Tetragonal La2CuZnAl6 from first principles

La2CuZnAl6 was derived from La2CuGaAl6 (P4mm; itself a constructed crystal) by replacing Ga by Zn.

We optimised the atoms and lattice with plane-wave r2SCAN in our DFT code, keeping the symmetry. For comparison we relaxed it with PBEsol (our DFT code) and the machine-learned potential PET-OMat-S.

Computing times, on virtual CPUs of a shared AMD EPYC server
Method | k-points | One run
r2SCAN (our DFT code) | 7×7×3 | 55 s on 1 CPU
PBEsol (our DFT code) | 7×7×3 | 22 s on 1 CPU
LAK (VASP) | 7×7×3 | not given
HSE06 (our DFT code) | 7×7×3 | 85 s on 4 CPUs
PET-OMat-S | n/a | under 1 s on 1 CPU
One run is the wall time to compute the 10-atom cell from scratch, at fixed geometry with those k-points, plus any analysis of its bands, orbitals and charges, which differs between methods.

The resistivity is only the part that phonons cause in a perfect, ordered crystal, by the Boltzmann equation with harmonic phonons and no thermal expansion. In tests, half of 74 compounds measured 1.1 to 2 times r2SCAN's value, or 1.2 to 2.1 times PBEsol's, in part from their defects. A quarter measured more, carbides often several times as much, and a few about a third less than was computed. The mean over directions is the inverse of the mean conductivity, and is near a polycrystal's value.

The crystal is tetragonal (P4mm). Its primitive cell in extended XYZ format, in Å:
10
Lattice="4.3041 0 0 0 4.3041 0 0 0 10.7503" pbc="T T T"
Al 0 0 6.396
Al 2.152 2.152 1.155
Al 2.152 0 2.76
Al 0 2.152 2.76
Al 2.152 0 8.032
Al 0 2.152 8.032
Cu 0 0 3.981
Zn 2.152 2.152 9.427
La 0 0 0.035
La 2.152 2.152 5.382

At 0 K, r2SCAN finds no imaginary vibration in a supercell of 180 atoms.

Property | Method and value
Formation energy (eV/atom) | r2SCAN gives −0.505, PBEsol gives −0.458, PET-OMat-S gives −0.468
Volume per atom (Å³) | r2SCAN gives 19.92, PBEsol gives 19.49, PET-OMat-S gives 20.14
Resistivity from phonons at 300 K (mean over directions), in μΩ cm | r2SCAN gives 18.8, PBEsol gives 17.4
Bulk modulus (GPa) | PBEsol gives 83, PET-OMat-S gives 76

It has no band gap in r2SCAN. It has none in HSE06 either.